Relaxed structures from a DFT study of interstitial H near the interface of Si3N4 on Si(001)

They can include metastable forms and reference structures, such as a clean host or a free molecule. Learned potentials proposed many of the starting structures, and made any amorphous part.

A periodic cell (H19N72Si163, charge -1), relaxed in r2SCAN:
254
Lattice="11.5491 0 0 0 11.5491 0 0.5542 0.4135 28.1478" pbc="T T T"
N 6.856 3.535 0.02
Si 6.562 8.95 0.041
N 11.4 5.03 0.075
N 6.562 10.638 0.12
H 0.116 5.99 0.263
N 4.033 3.942 0.454
N 4.158 0.222 0.568
Si 9.715 0.462 0.784
Si 9.924 4.566 0.975
Si 9.717 8.468 0.967
Si 2.477 3.469 1.135
Si 5.635 3.809 1.206
Si 2.55 11.525 1.235
Si 2.811 7.742 1.316
Si 5.649 11.422 1.406
Si 5.204 7.845 1.54
Si 9.966 2.381 2.202
Si 2.122 5.682 2.333
Si 9.768 6.402 2.368
Si 5.88 5.822 2.499
Si 9.628 10.217 2.468
Si 5.986 1.933 2.564
Si 2.161 9.651 2.572
Si 2.266 1.82 2.693
Si 5.713 9.691 2.923
Si 8.028 2.195 3.702
Si 0.184 6.086 3.691
Si 0.202 2.18 3.768
Si 7.867 6.078 3.76
Si 0.096 9.911 3.754
Si 3.961 5.798 3.879
Si 7.821 9.877 3.94
Si 4.142 1.959 4.043
Si 3.837 9.76 4.213
Si 0.18 4.139 5.093
Si 7.924 4.108 5.101
Si 0.163 7.959 5.132
Si 0.164 0.262 5.167
Si 7.881 0.311 5.197
Si 7.847 7.918 5.23
Si 4.041 3.956 5.291
Si 3.944 7.729 5.313
Si 3.998 0.154 5.479
Si 6.015 4.067 6.547
Si 9.825 4.102 6.497
Si 9.803 7.906 6.54
Si 9.801 0.243 6.553
Si 2.056 4.067 6.551
Si 2.015 7.884 6.606
Si 5.926 7.876 6.591
Si 2.005 0.242 6.669
Si 6.007 0.227 6.664
Si 9.805 2.197 7.895
Si 2.047 5.968 7.95
Si 5.962 5.967 7.947
Si 9.807 5.992 7.916
Si 9.797 9.853 7.892
Si 2.031 2.19 7.972
Si 5.97 2.185 7.966
Si 2.058 9.814 7.959
Si 5.967 9.804 7.956
Si 4.001 2.198 9.281
Si 7.905 2.202 9.3
Si 11.675 2.202 9.332
Si 4.003 5.999 9.273
Si 7.887 5.997 9.291
Si 11.698 5.984 9.32
Si 4.012 9.826 9.289
Si 7.899 9.818 9.291
Si 11.683 9.824 9.302
Si 4.009 0.235 10.591
Si 7.882 0.243 10.593
Si 11.709 0.234 10.615
Si 3.992 4.11 10.668
Si 7.87 4.114 10.702
Si 11.709 4.109 10.727
Si 4.009 7.901 10.673
Si 7.896 7.904 10.666
Si 11.689 7.908 10.676
Si 5.941 0.297 11.925
Si 2.096 0.278 11.959
Si 5.908 4.151 12.032
Si 2.063 7.925 12.031
Si 5.96 7.92 12.012
Si 9.791 11.708 11.956
Si 2.102 4.148 12.079
Si 9.788 4.1 12.078
Si 9.788 7.812 12.075
Si 9.797 2.089 13.267
Si 5.864 2.202 13.334
Si 9.788 9.779 13.328
Si 2.074 9.914 13.31
Si 5.962 9.928 13.258
Si 2.147 2.181 13.369
Si 5.885 6.052 13.444
Si 2.118 6.068 13.479
Si 9.794 5.937 13.582
Si 7.844 2.029 14.534
Si 11.722 2.039 14.596
Si 4.039 10.143 14.572
Si 7.855 9.75 14.65
Si 11.701 9.784 14.686
Si 4.015 2.275 14.838
Si 4.012 6.198 14.823
Si 7.77 5.852 14.877
Si 11.788 5.932 14.947
Si 4.107 8.308 15.872
Si 7.847 11.711 15.92
Si 11.63 11.716 16.001
Si 7.832 3.744 16.087
Si 11.75 3.795 16.111
Si 7.762 7.861 16.108
Si 4.004 0.345 16.159
Si 11.837 7.971 16.216
H 4.028 4.939 16.631
Si 3.991 3.454 16.904
H 9.603 9.773 17.144
Si 9.684 0.677 17.284
Si 9.795 3.163 17.27
Si 9.731 8.28 17.281
Si 5.88 8.486 17.408
Si 2.362 8.642 17.362
Si 6.041 11.64 17.409
Si 1.959 11.735 17.408
Si 6.21 3.068 17.716
Si 1.776 3.169 17.808
N 6.059 10.064 18.174
N 2.095 10.196 18.257
N 6.406 1.426 18.522
N 1.505 1.527 18.527
N 2.768 7.385 18.517
H 6.346 6.569 18.677
N 5.643 7.304 18.671
N 9.804 3.966 18.888
H 11.586 7.132 18.886
H 6.796 10.012 18.888
N 6.668 4.259 18.966
N 1.335 4.442 18.971
N 4.026 5.042 19.445
Si 4.178 6.777 19.368
N 11.111 9.859 19.447
Si 9.897 11.12 19.407
Si 1.361 7.289 19.517
Si 9.806 8.672 19.594
Si 8.239 4.023 19.698
Si 11.325 4.195 19.777
Si 1.23 10.102 19.785
Si 0.706 1.288 20.099
N 8.715 10.024 20.1
Si 5.377 4.238 20.188
N 10.6 0.788 20.331
Si 6.461 1.618 20.259
Si 2.478 4.846 20.262
H 9.983 1.57 20.527
N 1.63 8.685 20.535
N 5.123 2.638 20.697
N 7.841 2.585 20.665
N 0.46 2.858 20.68
N 1.756 6.292 20.801
N 1.563 11.474 20.835
H 4.007 10.207 20.876
N 9.299 7.726 20.984
N 8.397 5.021 21.105
H 6.114 8.604 21.072
N 4.166 7.134 21.159
N 10.96 5.035 21.281
N 6.01 0.513 21.541
Si 2.586 7.686 21.512
H 6.526 5.734 21.592
Si 8.345 9.178 21.59
N 5.786 5.047 21.667
Si 9.605 6.122 21.686
N 3.092 4.332 21.814
N 6.619 9.169 21.755
N 3.99 10.359 21.887
Si 8.295 3.573 22.027
Si 11.246 3.461 22.064
Si 4.886 1.75 22.159
Si 4.293 5.668 22.195
Si 2.648 11.432 22.228
Si 5.702 10.525 22.306
N 3.17 1.534 22.367
N 9.782 2.772 22.424
H 11.595 8.733 22.461
Si 2.507 3.069 22.838
H 11.026 11.554 22.796
N 11.31 7.952 23.041
N 2.418 8.052 23.102
N 0.824 3.011 23.228
N 8.969 9.519 23.222
N 9.298 6.395 23.423
N 7.98 3.79 23.739
N 5.441 2.007 23.815
Si 9.822 8.066 23.824
N 2.104 10.809 23.812
N 10.898 11.506 23.808
N 8.222 0.923 23.86
Si 9.098 2.396 23.933
N 4.225 5.924 23.901
Si 1.108 7.405 23.919
N 6.053 10.791 24.013
N 1.361 5.762 24.073
H 4.441 7.896 24.245
Si 9.233 11.06 24.17
Si 2.671 9.217 24.311
Si 6.587 0.854 24.439
N 3.088 3.505 24.372
H 0.6 5.247 24.505
Si 8.396 5.313 24.487
Si 2.83 5.181 24.729
N 4.303 8.797 24.696
Si 11.978 2.719 24.847
Si 0.807 11.518 24.769
N 7.047 6.29 24.886
Si 5.5 5.625 25.008
N 10.273 2.484 25.1
Si 4.473 2.778 25.065
N 1.406 8.403 25.319
Si 5.556 9.745 25.297
N 1.298 1.465 25.532
N 10.1 8.381 25.55
N 5.242 4.126 25.786
N 11.946 4.07 25.895
N 8.816 10.822 25.851
N 9.123 4.88 26.018
N 11.9 10.692 26.142
N 6.577 0.991 26.182
N 3.929 1.716 26.311
Si 10.309 3.713 26.261
N 6.983 8.829 26.281
Si 11.669 9.016 26.258
Si 6.767 7.066 26.441
Si 8.823 9.211 26.35
N 2.813 5.329 26.469
N 4.748 10.56 26.529
N 5.191 6.511 26.557
Si 2.311 1.707 26.935
Si 5.039 0.619 26.997
H 4.032 10.026 27.004
Si 8.007 11.93 27.023
Si 1.417 4.57 27.147
Si 4.439 5.056 27.058
H 10.277 3.265 27.65
Si 8.586 5.084 27.683
N 7.789 6.58 27.688
Si 12.002 11.067 27.818
N 9.038 1.33 27.882
N 2.059 3.178 27.926
H 2.986 8.345 28.033
N 11.606 9.236 28.026
N 2.041 11.877 27.991
H 7.744 2.98 28.112
H 8.377 7.313 28.074
N 8.843 8.995 28.06

A periodic cell (H19N72Si163, net moment 1 μB), relaxed in r2SCAN:
254
Lattice="11.5491 0 0 0 11.5491 0 0.5542 0.4135 28.1478" pbc="T T T"
N 6.857 3.533 0.022
Si 6.561 8.95 0.039
N 11.401 5.029 0.081
N 6.561 10.638 0.12
H 0.108 5.994 0.258
N 4.034 3.939 0.457
N 4.158 0.223 0.569
Si 9.715 0.461 0.784
Si 9.923 4.563 0.973
Si 9.716 8.468 0.966
Si 2.477 3.465 1.136
Si 5.636 3.805 1.206
Si 2.549 11.522 1.233
Si 2.81 7.736 1.315
Si 5.647 11.419 1.406
Si 5.205 7.842 1.538
Si 9.966 2.378 2.203
Si 2.121 5.675 2.33
Si 9.767 6.398 2.367
Si 5.88 5.818 2.497
Si 9.627 10.214 2.469
Si 5.988 1.927 2.565
Si 2.161 9.645 2.569
Si 2.265 1.815 2.694
Si 5.712 9.686 2.922
Si 8.031 2.183 3.705
Si 0.183 6.076 3.688
Si 0.2 2.17 3.77
Si 7.867 6.069 3.758
Si 0.095 9.903 3.753
Si 3.961 5.79 3.876
Si 7.821 9.867 3.94
Si 4.142 1.949 4.043
Si 3.836 9.752 4.212
Si 0.179 4.13 5.093
Si 7.923 4.099 5.099
Si 0.162 7.948 5.128
Si 0.162 0.249 5.17
Si 7.884 0.296 5.201
Si 7.848 7.907 5.227
Si 4.04 3.947 5.288
Si 3.944 7.719 5.309
Si 3.999 0.143 5.479
Si 2.056 4.056 6.547
Si 6.014 4.056 6.543
Si 9.822 4.089 6.495
Si 9.804 7.89 6.537
Si 9.803 0.221 6.564
Si 2.015 7.874 6.601
Si 5.926 7.865 6.586
Si 2.005 0.231 6.668
Si 6.007 0.215 6.664
Si 9.805 2.183 7.892
Si 2.045 5.958 7.943
Si 5.963 5.957 7.942
Si 9.806 5.977 7.915
Si 9.799 9.822 7.907
Si 2.03 2.18 7.968
Si 5.971 2.174 7.963
Si 2.059 9.801 7.955
Si 5.967 9.789 7.954
Si 4 2.184 9.275
Si 7.906 2.185 9.294
Si 11.675 2.186 9.327
Si 4.002 5.988 9.264
Si 7.883 5.981 9.291
Si 11.701 5.966 9.318
Si 4.012 9.816 9.283
Si 7.892 9.796 9.3
Si 11.695 9.801 9.313
Si 4.009 0.223 10.585
Si 7.883 0.227 10.588
Si 11.707 0.219 10.61
Si 3.991 4.1 10.657
Si 7.876 4.097 10.695
Si 11.705 4.091 10.723
Si 4.008 7.887 10.665
Si 7.892 7.879 10.681
Si 11.694 7.877 10.691
Si 2.094 0.261 11.947
Si 5.942 0.28 11.914
Si 5.908 4.12 12.016
Si 2.079 7.912 12.043
Si 5.946 7.912 12.019
Si 9.791 11.699 11.952
Si 2.103 4.116 12.071
Si 9.789 4.088 12.077
Si 9.789 7.804 12.085
Si 9.798 2.079 13.262
Si 5.87 2.179 13.326
Si 9.787 9.776 13.329
Si 2.063 9.906 13.309
Si 5.971 9.921 13.258
Si 2.141 2.154 13.363
Si 5.932 6.009 13.441
Si 2.078 6.025 13.489
Si 9.795 5.928 13.583
Si 7.847 2.028 14.529
Si 4.036 10.137 14.549
Si 11.718 2.035 14.593
Si 7.858 9.751 14.655
Si 11.696 9.788 14.691
Si 4.015 2.246 14.821
Si 4.022 6.3 14.766
Si 7.792 5.85 14.901
Si 11.767 5.931 14.973
Si 4.113 8.35 15.926
Si 7.849 11.717 15.919
Si 11.628 11.722 16.005
Si 7.843 3.739 16.083
Si 11.738 3.79 16.108
Si 7.769 7.87 16.117
Si 4.006 0.328 16.152
Si 11.829 7.982 16.222
H 4.012 5.01 16.45
Si 3.987 3.517 16.838
H 9.602 9.783 17.135
Si 9.681 0.677 17.288
Si 9.794 3.16 17.279
Si 9.732 8.292 17.295
Si 5.905 8.504 17.436
Si 2.344 8.658 17.38
Si 6.044 11.66 17.405
Si 1.959 11.751 17.408
Si 6.209 3.108 17.703
Si 1.774 3.203 17.795
N 6.074 10.088 18.182
N 2.09 10.213 18.257
N 6.373 1.463 18.503
N 1.534 1.558 18.517
N 2.763 7.396 18.517
H 6.352 6.59 18.709
N 5.642 7.318 18.679
N 9.804 3.977 18.883
H 11.584 7.144 18.885
H 6.801 10.047 18.907
N 6.664 4.282 18.958
N 1.333 4.465 18.961
N 4.022 5.055 19.429
Si 4.174 6.791 19.376
N 11.112 9.869 19.445
Si 9.9 11.131 19.413
Si 1.356 7.298 19.524
Si 9.806 8.686 19.607
Si 8.236 4.037 19.694
Si 11.325 4.212 19.776
Si 1.228 10.117 19.793
Si 0.724 1.31 20.093
N 8.719 10.04 20.109
Si 5.374 4.256 20.187
N 10.616 0.813 20.306
Si 6.45 1.637 20.251
Si 2.477 4.857 20.262
H 9.998 1.592 20.513
N 1.631 8.696 20.534
N 7.838 2.595 20.65
N 5.117 2.656 20.693
N 0.473 2.878 20.674
N 1.754 6.302 20.803
N 1.569 11.491 20.829
H 4.009 10.229 20.871
N 9.295 7.735 20.984
N 8.397 5.03 21.101
H 6.111 8.61 21.075
N 4.163 7.144 21.159
N 10.958 5.046 21.278
N 6.005 0.525 21.529
Si 2.585 7.698 21.517
H 6.527 5.75 21.591
Si 8.343 9.187 21.598
N 5.784 5.065 21.66
Si 9.603 6.131 21.688
N 3.096 4.343 21.809
N 6.617 9.181 21.751
N 3.989 10.37 21.883
Si 8.298 3.577 22.02
Si 11.247 3.47 22.061
Si 4.885 1.762 22.157
Si 4.292 5.679 22.201
Si 2.651 11.443 22.233
Si 5.7 10.537 22.304
N 3.17 1.546 22.362
N 9.783 2.773 22.41
H 11.595 8.752 22.482
Si 2.508 3.08 22.837
H 11.027 11.557 22.797
N 11.309 7.956 23.04
N 2.417 8.06 23.104
N 0.825 3.019 23.224
N 8.969 9.524 23.225
N 9.297 6.4 23.422
N 7.984 3.795 23.729
N 5.442 2.014 23.812
Si 9.822 8.07 23.828
N 2.103 10.817 23.81
N 10.897 11.509 23.808
N 8.223 0.928 23.857
Si 9.101 2.4 23.925
N 4.225 5.931 23.904
Si 1.107 7.41 23.921
N 6.053 10.8 24.009
N 1.361 5.767 24.073
H 4.441 7.903 24.245
Si 9.233 11.066 24.173
Si 2.671 9.224 24.314
Si 6.588 0.861 24.44
N 3.089 3.512 24.37
H 0.601 5.253 24.509
Si 8.395 5.316 24.486
Si 2.83 5.187 24.733
N 4.304 8.804 24.694
Si 11.981 2.725 24.845
Si 0.805 11.524 24.771
N 7.047 6.294 24.885
Si 5.5 5.629 25.011
N 10.275 2.491 25.092
Si 4.473 2.783 25.065
N 1.406 8.41 25.319
Si 5.557 9.752 25.294
N 1.298 1.47 25.531
N 10.1 8.385 25.552
N 5.242 4.13 25.786
N 11.947 4.075 25.895
N 8.816 10.826 25.851
N 9.121 4.88 26.016
N 11.898 10.697 26.143
N 6.578 0.996 26.183
N 3.929 1.721 26.311
Si 10.309 3.715 26.257
N 6.983 8.832 26.281
Si 11.669 9.02 26.259
Si 6.768 7.069 26.441
Si 8.823 9.215 26.351
N 2.813 5.331 26.473
N 4.748 10.566 26.526
N 5.191 6.513 26.56
Si 2.31 1.71 26.936
Si 5.039 0.623 26.997
H 4.031 10.03 26.998
Si 8.006 11.932 27.024
Si 1.417 4.572 27.149
Si 4.44 5.058 27.061
H 10.277 3.263 27.646
Si 8.585 5.083 27.682
N 7.788 6.581 27.689
Si 12.002 11.068 27.819
N 9.037 1.331 27.886
N 2.058 3.179 27.929
H 2.985 8.338 28.032
N 11.607 9.238 28.027
N 2.04 11.878 27.991
H 7.747 2.977 28.114
H 8.379 7.312 28.074
N 8.843 8.997 28.061

A periodic cell (H19N72Si163, charge +1), relaxed in r2SCAN:
254
Lattice="11.5491 0 0 0 11.5491 0 0.5542 0.4135 28.1478" pbc="T T T"
N 6.856 3.529 0.022
Si 6.557 8.95 0.037
N 11.397 5.028 0.089
N 6.554 10.638 0.117
H 0.097 5.995 0.258
N 4.033 3.933 0.461
N 4.154 0.224 0.569
Si 9.71 0.459 0.789
Si 9.917 4.559 0.972
Si 9.712 8.469 0.966
Si 2.475 3.457 1.139
Si 5.636 3.797 1.206
Si 2.546 11.516 1.23
Si 2.81 7.721 1.314
Si 5.643 11.414 1.405
Si 5.205 7.832 1.536
Si 9.964 2.37 2.206
Si 2.12 5.661 2.331
Si 9.764 6.392 2.368
Si 5.881 5.808 2.497
Si 9.626 10.208 2.475
Si 5.99 1.916 2.568
Si 2.161 9.633 2.564
Si 2.264 1.803 2.697
Si 5.712 9.676 2.921
Si 8.034 2.162 3.713
Si 0.181 6.057 3.687
Si 0.198 2.149 3.774
Si 7.868 6.051 3.76
Si 0.097 9.882 3.75
Si 3.961 5.771 3.874
Si 7.82 9.848 3.943
Si 4.143 1.93 4.044
Si 3.835 9.732 4.208
Si 0.181 4.11 5.093
Si 7.927 4.08 5.102
Si 0.166 7.928 5.125
Si 0.167 0.223 5.173
Si 7.891 0.271 5.213
Si 7.85 7.887 5.229
Si 4.043 3.927 5.287
Si 3.946 7.698 5.305
Si 4.002 0.12 5.48
Si 2.059 4.032 6.547
Si 6.018 4.031 6.543
Si 9.828 4.06 6.498
Si 9.81 7.862 6.536
Si 9.814 0.178 6.577
Si 2.018 7.849 6.598
Si 5.927 7.84 6.584
Si 2.009 0.203 6.671
Si 6.009 0.187 6.67
Si 9.823 2.147 7.889
Si 2.049 5.934 7.94
Si 5.967 5.932 7.938
Si 9.82 5.951 7.915
Si 9.813 9.772 7.93
Si 5.974 2.148 7.963
Si 2.036 2.154 7.968
Si 2.063 9.77 7.957
Si 5.967 9.757 7.958
Si 7.92 2.132 9.278
Si 4.003 2.153 9.277
Si 11.689 2.15 9.334
Si 7.891 5.949 9.281
Si 11.713 5.933 9.325
Si 4.005 5.959 9.26
Si 11.718 9.749 9.338
Si 4.013 9.783 9.288
Si 7.889 9.755 9.309
Si 4.009 0.19 10.584
Si 7.888 0.186 10.592
Si 11.711 0.178 10.612
Si 3.988 4.077 10.654
Si 7.925 4.052 10.659
Si 11.726 4.061 10.727
Si 3.997 7.847 10.669
Si 7.905 7.829 10.694
Si 11.731 7.819 10.731
Si 2.096 0.208 11.944
Si 5.941 0.236 11.909
Si 5.945 4.027 11.953
Si 5.929 7.903 12.021
Si 9.795 11.672 11.953
Si 2.116 4.068 12.095
Si 9.81 4.063 12.078
Si 2.118 7.843 12.117
Si 9.805 7.793 12.095
Si 5.88 2.131 13.318
Si 9.804 2.055 13.257
Si 6.202 5.929 13.296
Si 9.791 9.764 13.344
Si 2.057 9.865 13.323
Si 5.976 9.894 13.278
Si 2.135 2.096 13.353
Si 2.09 5.932 13.589
Si 9.828 5.919 13.57
H 5.01 5.689 14.413
Si 7.854 2.014 14.52
Si 11.716 2.021 14.592
Si 4.031 10.035 14.555
Si 7.862 9.744 14.67
Si 11.695 9.783 14.711
Si 4.01 2.203 14.791
Si 7.875 5.844 14.939
Si 11.743 5.925 15.007
Si 3.729 5.936 15.358
Si 7.843 11.72 15.923
Si 4.097 8.271 16.005
Si 11.627 11.725 16.022
Si 4.004 0.284 16.137
Si 7.853 3.725 16.073
Si 11.7 3.783 16.1
Si 7.759 7.878 16.14
Si 11.818 7.99 16.25
Si 3.946 3.748 16.645
H 9.588 9.788 17.127
Si 9.671 0.675 17.294
Si 9.782 3.15 17.291
Si 9.724 8.302 17.317
Si 2.328 8.692 17.418
Si 6.026 11.697 17.392
Si 1.969 11.785 17.409
Si 5.903 8.526 17.48
Si 6.168 3.209 17.659
Si 1.767 3.285 17.757
N 6.079 10.128 18.184
N 2.088 10.251 18.271
N 6.282 1.545 18.455
N 1.594 1.627 18.493
N 2.749 7.425 18.542
N 5.638 7.361 18.733
H 6.37 6.66 18.817
N 9.793 3.998 18.871
N 6.642 4.333 18.943
N 1.321 4.52 18.943
H 11.568 7.171 18.903
H 6.808 10.095 18.91
N 4.005 5.09 19.426
Si 4.162 6.825 19.411
N 11.112 9.887 19.444
Si 9.906 11.152 19.417
Si 1.336 7.323 19.548
Si 9.802 8.711 19.624
Si 8.218 4.066 19.677
Si 11.317 4.245 19.766
Si 1.222 10.147 19.808
Si 0.758 1.358 20.072
N 8.725 10.072 20.124
N 10.645 0.864 20.245
Si 6.415 1.679 20.223
Si 5.358 4.294 20.189
Si 2.461 4.885 20.269
H 10.025 1.64 20.453
N 1.62 8.725 20.549
N 7.819 2.617 20.614
N 5.098 2.696 20.692
N 0.491 2.922 20.66
N 1.738 6.325 20.821
N 1.572 11.529 20.821
H 4 10.266 20.865
N 9.281 7.755 20.985
N 8.386 5.046 21.088
H 6.109 8.642 21.059
N 4.148 7.168 21.179
N 10.944 5.066 21.271
N 5.987 0.553 21.501
Si 2.571 7.723 21.534
H 6.516 5.784 21.601
Si 8.335 9.208 21.609
N 5.773 5.099 21.659
Si 9.588 6.148 21.687
N 6.61 9.208 21.742
N 3.089 4.367 21.81
N 3.981 10.392 21.879
Si 8.293 3.585 21.999
Si 11.242 3.487 22.052
Si 4.879 1.789 22.154
Si 4.28 5.7 22.215
Si 2.648 11.467 22.239
Si 5.692 10.565 22.295
N 3.164 1.571 22.359
N 9.778 2.773 22.38
H 11.591 8.778 22.51
Si 2.501 3.101 22.838
H 11.023 11.562 22.798
N 11.302 7.967 23.046
N 2.407 8.075 23.117
N 0.817 3.036 23.217
N 8.961 9.534 23.23
N 9.286 6.412 23.418
N 7.985 3.804 23.708
N 8.218 0.938 23.85
N 5.437 2.03 23.809
Si 9.815 8.079 23.833
N 2.096 10.832 23.81
N 10.89 11.517 23.808
Si 9.099 2.408 23.905
N 4.214 5.944 23.915
Si 1.099 7.424 23.934
N 6.047 10.819 24
N 1.353 5.781 24.085
H 4.435 7.917 24.241
Si 9.226 11.077 24.176
Si 2.666 9.241 24.323
Si 6.584 0.877 24.439
N 3.079 3.525 24.373
H 0.592 5.268 24.522
Si 8.385 5.322 24.48
Si 2.82 5.199 24.745
N 4.301 8.818 24.69
Si 11.979 2.738 24.841
Si 0.795 11.535 24.774
N 7.038 6.299 24.882
Si 5.491 5.637 25.018
N 10.272 2.506 25.072
Si 4.465 2.792 25.066
N 1.402 8.425 25.329
Si 5.556 9.765 25.287
N 1.291 1.48 25.53
N 10.095 8.392 25.555
N 5.236 4.135 25.788
N 11.942 4.08 25.899
N 8.807 10.834 25.851
N 9.11 4.883 26.009
N 11.885 10.708 26.145
N 6.574 1.006 26.182
Si 10.301 3.72 26.249
N 3.922 1.727 26.309
N 6.98 8.838 26.279
Si 11.661 9.03 26.264
Si 6.764 7.074 26.442
Si 8.817 9.222 26.352
N 2.808 5.335 26.484
N 4.746 10.575 26.52
N 5.188 6.517 26.567
Si 2.304 1.713 26.935
Si 5.034 0.631 26.995
H 4.034 10.035 26.994
Si 8 11.937 27.025
Si 4.437 5.06 27.068
Si 1.411 4.573 27.156
H 10.258 3.257 27.633
Si 8.579 5.083 27.677
N 7.786 6.582 27.688
Si 11.996 11.073 27.822
N 9.033 1.329 27.892
N 2.052 3.178 27.934
H 2.983 8.32 28.032
N 11.602 9.244 28.03
N 2.035 11.879 27.99
H 7.75 2.975 28.113
H 8.381 7.312 28.071
N 8.839 9 28.062
